Relaxed structures: Pnma MoO3(100) on P21/m Bi2In4S9(001)

3 cells of MoO3(100) on 1 of Bi2In4S9(001), with [001] along [010]; the film is strained by +0.6% and +0.6% in the plane and −0.6% along its normal. The learned potential PET-MAD placed the film on the substrate, for up to three pairs of terminations. DFT then relaxed up to 6 Å on each side of the interface, with the rest of the substrate held and the rest of the film rigid, and the same atoms of each slab alone.

The interface (8 Bi, 16 In, 18 Mo, 54 O and 36 S atoms), relaxed in r2SCAN+rVV10:
132
Lattice="3.9248 0 0 0 11.127 0 0 0 67.2" pbc="T T F"
S 2.934 2.212 7.389
S 0.987 8.761 7.905
In 0.974 3.622 8.272
S 2.939 5.414 8.688
Bi 0.988 0.069 8.805
In 2.947 7.975 9.505
S 2.95 10.498 10.464
S 0.979 2.996 10.748
In 2.941 4.548 11.133
S 0.984 7.207 11.054
Bi 0.981 10.96 13.179
S 2.944 1.674 13.524
S 2.944 5.205 13.509
In 0.981 6.854 13.551
S 2.944 8.853 13.901
S 0.981 10.969 15.767
In 2.944 1.841 16.117
S 0.981 7.021 16.144
S 0.981 3.49 16.159
Bi 2.944 8.863 16.49
In 0.981 4.766 18.244
S 2.944 0.719 18.363
S 2.944 6.057 19.033
S 0.981 9.226 19.886
In 0.981 0.733 19.969
S 0.981 3.285 20.357
In 2.944 4.758 21.381
Bi 2.944 8.914 21.687
S 2.944 0.433 21.862
S 0.981 6.323 22.204
S 2.944 3.588 23.663
S 0.981 9.478 24.005
Bi 0.981 0.997 24.18
In 0.981 5.153 24.485
S 2.944 6.626 25.51
In 2.944 9.178 25.897
S 2.944 0.685 25.981
S 0.981 3.854 26.834
S 0.981 9.192 27.504
In 2.944 5.145 27.623
Bi 0.981 1.049 29.377
S 2.944 2.89 29.723
S 2.944 6.421 29.708
In 0.981 8.07 29.75
S 2.944 10.069 30.1
S 0.981 1.058 31.965
In 2.944 3.057 32.315
S 0.981 8.237 32.343
S 0.981 4.706 32.358
Bi 2.944 10.078 32.688
S 2.959 2.747 34.83
In 0.971 5.299 34.77
S 2.935 6.85 35.16
S 0.99 10.502 35.273
In 1.006 1.846 36.341
Bi 2.967 9.67 36.916
S 0.981 4.439 37.243
In 2.933 6.181 37.673
S 2.978 0.981 37.864
S 0.96 7.779 38.335
O 2.876 9.817 40.006
O 2.868 2.697 40.102
O 2.901 5.895 40.073
Mo 2.685 2.441 41.74
Mo 2.693 6.105 41.743
Mo 2.7 9.832 41.669
O 0.95 2.42 41.935
O 0.965 6.123 41.907
O 0.966 9.822 41.872
O 2.985 0.561 42.168
O 2.992 7.963 42.183
O 2.987 4.286 42.331
O 3.021 2.408 44.045
O 3.02 6.138 44.026
O 3.013 9.832 44.011
O 1.115 0.549 44.342
O 1.117 7.987 44.345
O 1.128 4.276 44.367
Mo 3.307 0.554 44.559
Mo 3.325 4.27 44.561
Mo 3.31 7.989 44.559
O 3.133 0.564 46.22
O 3.133 4.273 46.22
O 3.133 7.982 46.22
O 1.172 2.413 46.802
O 1.172 6.122 46.802
O 1.172 9.831 46.802
Mo 1.344 2.425 48.467
Mo 1.344 6.134 48.467
Mo 1.344 9.843 48.467
O 3.072 2.473 48.682
O 3.072 6.182 48.682
O 3.072 9.891 48.682
O 1.041 0.587 48.986
O 1.041 4.296 48.986
O 1.041 8.005 48.986
O 1.043 2.44 50.799
O 1.043 6.148 50.799
O 1.043 9.857 50.799
O 2.935 0.56 51.108
O 2.935 4.269 51.108
O 2.935 7.978 51.108
Mo 0.738 0.592 51.32
Mo 0.738 4.301 51.32
Mo 0.738 8.01 51.32
O 0.91 0.6 52.986
O 0.91 4.309 52.986
O 0.91 8.018 52.986
O 2.871 2.454 53.572
O 2.871 6.163 53.572
O 2.871 9.872 53.572
Mo 2.7 2.453 55.236
Mo 2.7 6.162 55.236
Mo 2.7 9.871 55.236
O 0.973 2.451 55.455
O 0.973 6.16 55.455
O 0.973 9.869 55.455
O 2.997 0.597 55.752
O 2.997 4.306 55.752
O 2.997 8.015 55.752
O 3 2.451 57.576
O 3 6.16 57.576
O 3 9.869 57.576
O 1.107 0.596 57.902
O 1.107 4.305 57.902
O 1.107 8.014 57.902
Mo 3.298 0.593 58.107
Mo 3.298 4.303 58.107
Mo 3.298 8.011 58.107
O 3.113 0.596 59.762
O 3.113 4.305 59.762
O 3.113 8.014 59.762

The strained slab of Pnma MoO3(100) alone (18 Mo and 54 O atoms), relaxed in r2SCAN+rVV10:
72
Lattice="3.9248 0 0 0 11.127 0 0 0 33.6" pbc="T T F"
O 2.891 2.404 7.006
O 2.891 6.113 7.006
O 2.891 9.821 7.006
Mo 2.711 2.403 8.661
Mo 2.711 6.112 8.662
Mo 2.711 9.821 8.662
O 0.977 2.405 8.87
O 0.977 6.114 8.87
O 0.977 9.823 8.87
O 3.01 0.55 9.184
O 3.01 4.26 9.184
O 3.01 7.968 9.184
O 3.032 2.403 11.001
O 3.032 6.112 11.001
O 3.032 9.821 11.001
O 1.137 0.548 11.308
O 1.137 4.257 11.308
O 1.137 7.966 11.308
Mo 3.334 0.548 11.519
Mo 3.334 4.257 11.519
Mo 3.334 7.966 11.519
O 3.154 0.549 13.18
O 3.154 4.258 13.18
O 3.154 7.967 13.18
O 1.193 2.399 13.761
O 1.193 6.108 13.761
O 1.193 9.817 13.761
Mo 1.365 2.411 15.427
Mo 1.365 6.12 15.427
Mo 1.365 9.829 15.427
O 3.092 2.459 15.642
O 3.092 6.168 15.642
O 3.092 9.877 15.642
O 1.062 0.573 15.946
O 1.062 4.282 15.946
O 1.062 7.991 15.946
O 1.064 2.425 17.759
O 1.064 6.134 17.759
O 1.064 9.843 17.759
O 2.955 0.545 18.068
O 2.955 4.254 18.068
O 2.955 7.963 18.068
Mo 0.759 0.578 18.28
Mo 0.759 4.287 18.28
Mo 0.759 7.996 18.28
O 0.93 0.586 19.946
O 0.93 4.295 19.946
O 0.93 8.004 19.946
O 2.891 2.439 20.531
O 2.891 6.148 20.531
O 2.891 9.857 20.531
Mo 2.721 2.439 22.195
Mo 2.721 6.148 22.195
Mo 2.721 9.857 22.195
O 0.993 2.437 22.415
O 0.993 6.146 22.415
O 0.993 9.855 22.415
O 3.018 0.583 22.712
O 3.018 4.292 22.712
O 3.018 8.001 22.712
O 3.021 2.437 24.536
O 3.021 6.146 24.536
O 3.021 9.855 24.536
O 1.128 0.582 24.861
O 1.128 4.291 24.861
O 1.128 8 24.861
Mo 3.319 0.579 25.066
Mo 3.319 4.288 25.066
Mo 3.319 7.997 25.066
O 3.134 0.582 26.722
O 3.134 4.291 26.722
O 3.134 8 26.722

The interface (8 Bi, 16 In, 18 Mo, 54 O and 36 S atoms), relaxed in r2SCAN+rVV10:
132
Lattice="3.9248 0 0 0 11.127 0 0 0 67.2" pbc="T T F"
S 2.253 0.038 7.137
In 1.527 2.415 7.583
S 3.44 3.932 7.559
In 0.333 10.594 8.786
S 0.827 8.088 8.895
S 0.979 1.736 9.928
In 3.086 3.481 10.404
Bi 2.799 7.756 10.738
S 2.897 10.298 10.971
S 1.104 5.033 11.095
S 2.944 2.372 12.712
S 0.981 8.262 13.054
Bi 0.981 10.908 13.229
In 0.981 3.938 13.534
S 2.944 5.41 14.559
In 2.944 7.962 14.947
S 2.944 10.596 15.03
S 0.981 2.639 15.883
S 0.981 7.976 16.553
In 2.944 3.929 16.672
Bi 0.981 10.96 18.426
S 2.944 1.674 18.772
S 2.944 5.205 18.757
In 0.981 6.854 18.799
S 2.944 8.853 19.149
S 0.981 10.969 21.015
In 2.944 1.841 21.364
S 0.981 3.49 21.407
S 0.981 7.021 21.392
Bi 2.944 8.863 21.737
In 0.981 4.766 23.491
S 2.944 0.719 23.61
S 2.944 6.057 24.28
S 0.981 9.226 25.133
In 0.981 0.733 25.217
S 0.981 3.285 25.605
In 2.944 4.758 26.629
Bi 2.944 8.914 26.934
S 2.944 0.433 27.11
S 0.981 6.323 27.452
S 2.944 3.588 28.91
S 0.981 9.478 29.252
Bi 0.981 0.997 29.427
In 0.981 5.153 29.733
S 2.944 6.626 30.757
In 2.944 9.178 31.145
S 2.944 0.685 31.229
S 0.981 3.854 32.082
S 0.981 9.192 32.752
In 2.944 5.145 32.871
Bi 1.005 1.181 34.743
S 2.934 3.051 34.985
S 2.935 6.454 34.953
In 0.974 8.09 34.993
S 2.995 10.208 35.239
S 1.119 1.206 37.354
In 2.276 3.563 37.431
S 1.069 8.294 37.536
Bi 2.963 10.141 37.779
S 0.299 4.709 38.289
O 1.931 2.684 40.281
O 1.921 6.614 40.282
O 1.826 10.241 40.332
Mo 1.729 2.803 41.94
Mo 1.731 6.524 41.931
Mo 1.669 10.229 42.013
O 3.916 2.799 42.128
O 3.914 6.527 42.135
O 3.864 10.231 42.194
O 2.011 4.659 42.422
O 1.993 0.944 42.511
O 1.991 8.389 42.501
O 2.033 2.815 44.274
O 2.034 6.513 44.283
O 2.023 10.229 44.294
O 0.134 0.961 44.605
O 0.132 4.663 44.593
O 0.132 8.37 44.603
Mo 2.33 0.963 44.81
Mo 2.326 4.666 44.81
Mo 2.328 8.366 44.811
O 2.148 0.957 46.471
O 2.148 4.666 46.471
O 2.148 8.375 46.471
O 0.187 2.806 47.053
O 0.187 6.515 47.053
O 0.187 10.224 47.053
Mo 0.359 2.819 48.718
Mo 0.359 6.528 48.718
Mo 0.359 10.237 48.718
O 2.087 2.867 48.933
O 2.087 6.576 48.933
O 2.087 10.285 48.933
O 0.056 0.981 49.237
O 0.056 4.69 49.237
O 0.056 8.399 49.237
O 0.058 2.833 51.05
O 0.058 6.542 51.05
O 0.058 10.251 51.05
O 1.95 0.953 51.359
O 1.95 4.662 51.359
O 1.95 8.371 51.359
Mo 3.678 0.986 51.571
Mo 3.678 4.695 51.571
Mo 3.678 8.404 51.571
O 3.849 0.993 53.237
O 3.849 4.702 53.237
O 3.849 8.411 53.237
O 1.886 2.847 53.823
O 1.886 6.556 53.823
O 1.886 10.265 53.823
Mo 1.715 2.847 55.487
Mo 1.715 6.556 55.487
Mo 1.715 10.265 55.487
O 3.912 2.845 55.706
O 3.912 6.554 55.706
O 3.912 10.263 55.706
O 2.012 0.99 56.003
O 2.012 4.699 56.003
O 2.012 8.408 56.003
O 2.015 2.845 57.827
O 2.015 6.554 57.827
O 2.015 10.263 57.827
O 0.122 0.989 58.153
O 0.122 4.699 58.153
O 0.122 8.408 58.153
Mo 2.313 0.987 58.358
Mo 2.313 4.696 58.358
Mo 2.313 8.405 58.358
O 2.128 0.99 60.013
O 2.128 4.699 60.013
O 2.128 8.408 60.013

The interface (8 Bi, 16 In, 18 Mo, 54 O and 36 S atoms), relaxed in r2SCAN+rVV10:
132
Lattice="3.9248 0 0 0 11.127 0 0 0 71.68" pbc="T T F"
Bi 0.971 10.991 6.673
S 2.934 1.51 7.034
S 0.973 10.216 9.037
In 2.935 0.742 9.939
S 0.974 2.454 9.96
In 0.979 3.542 12.13
S 2.941 10.638 12.098
S 2.941 4.879 12.796
S 0.98 8.017 13.712
In 0.979 10.613 13.725
S 0.981 2.07 14.159
In 2.944 3.542 15.183
Bi 2.944 7.698 15.488
S 2.944 10.344 15.663
S 0.981 5.108 16.005
S 2.944 2.372 17.464
S 0.981 8.262 17.806
Bi 0.981 10.908 17.981
In 0.981 3.938 18.287
S 2.944 5.41 19.311
In 2.944 7.962 19.699
S 2.944 10.596 19.782
S 0.981 2.639 20.636
S 0.981 7.976 21.305
In 2.944 3.929 21.424
Bi 0.981 10.96 23.178
S 2.944 1.674 23.524
S 2.944 5.205 23.509
In 0.981 6.854 23.551
S 2.944 8.853 23.901
S 0.981 10.969 25.767
In 2.944 1.841 26.117
S 0.981 7.021 26.144
S 0.981 3.49 26.159
Bi 2.944 8.863 26.489
In 0.981 4.766 28.243
S 2.944 0.719 28.362
S 2.944 6.057 29.032
S 0.981 9.226 29.885
In 0.981 0.733 29.969
S 0.981 3.285 30.357
In 2.944 4.758 31.381
Bi 2.944 8.914 31.686
S 2.944 0.433 31.862
S 0.981 6.323 32.204
S 2.944 3.588 33.662
S 0.981 9.478 34.004
Bi 0.981 0.997 34.18
In 0.981 5.153 34.485
S 2.943 6.694 35.423
S 2.943 0.713 35.952
In 2.941 9.236 35.963
S 0.98 3.888 36.844
In 2.942 5.254 37.484
S 0.978 9.211 37.572
S 2.938 6.295 39.653
In 0.975 8.018 39.79
S 2.937 9.666 40.628
S 0.972 7.173 42.483
Bi 2.934 8.81 42.984
O 0.919 0.882 45.302
O 0.914 4.702 45.286
O 0.934 8.502 45.349
Mo 0.746 4.686 46.944
Mo 0.745 0.972 46.964
Mo 0.731 8.403 47.024
O 2.926 4.694 47.148
O 2.926 0.972 47.158
O 2.919 8.4 47.179
O 1.016 2.829 47.457
O 1.017 6.55 47.484
O 1.015 10.253 47.539
O 1.057 0.987 49.302
O 1.054 4.689 49.295
O 1.059 8.396 49.293
O 3.076 2.838 49.609
O 3.078 6.541 49.614
O 3.082 10.254 49.622
Mo 1.344 2.838 49.827
Mo 1.347 6.535 49.827
Mo 1.352 10.261 49.827
O 1.17 2.834 51.487
O 1.17 6.543 51.487
O 1.17 10.252 51.487
O 3.134 0.985 52.069
O 3.134 4.694 52.069
O 3.134 8.403 52.069
Mo 3.306 0.973 53.734
Mo 3.306 4.682 53.734
Mo 3.306 8.391 53.734
O 1.109 0.925 53.949
O 1.109 4.634 53.949
O 1.109 8.343 53.949
O 3.002 2.811 54.254
O 3.002 6.52 54.254
O 3.002 10.229 54.254
O 3.005 0.959 56.067
O 3.005 4.668 56.067
O 3.005 8.377 56.067
O 0.972 2.838 56.376
O 0.972 6.547 56.376
O 0.972 10.256 56.376
Mo 2.7 2.806 56.588
Mo 2.7 6.515 56.588
Mo 2.7 10.224 56.588
O 2.871 2.798 58.253
O 2.871 6.507 58.253
O 2.871 10.216 58.253
O 0.908 0.944 58.839
O 0.908 4.653 58.839
O 0.908 8.362 58.839
Mo 0.737 0.945 60.503
Mo 0.737 4.654 60.503
Mo 0.737 8.363 60.503
O 2.934 0.947 60.723
O 2.934 4.656 60.723
O 2.934 8.365 60.723
O 1.034 2.801 61.02
O 1.034 6.51 61.02
O 1.034 10.219 61.02
O 1.037 0.947 62.844
O 1.037 4.656 62.844
O 1.037 8.365 62.844
O 3.069 2.802 63.169
O 3.069 6.511 63.169
O 3.069 10.22 63.169
Mo 1.335 2.805 63.374
Mo 1.335 6.514 63.374
Mo 1.335 10.223 63.374
O 1.15 2.802 65.029
O 1.15 6.511 65.029
O 1.15 10.22 65.029
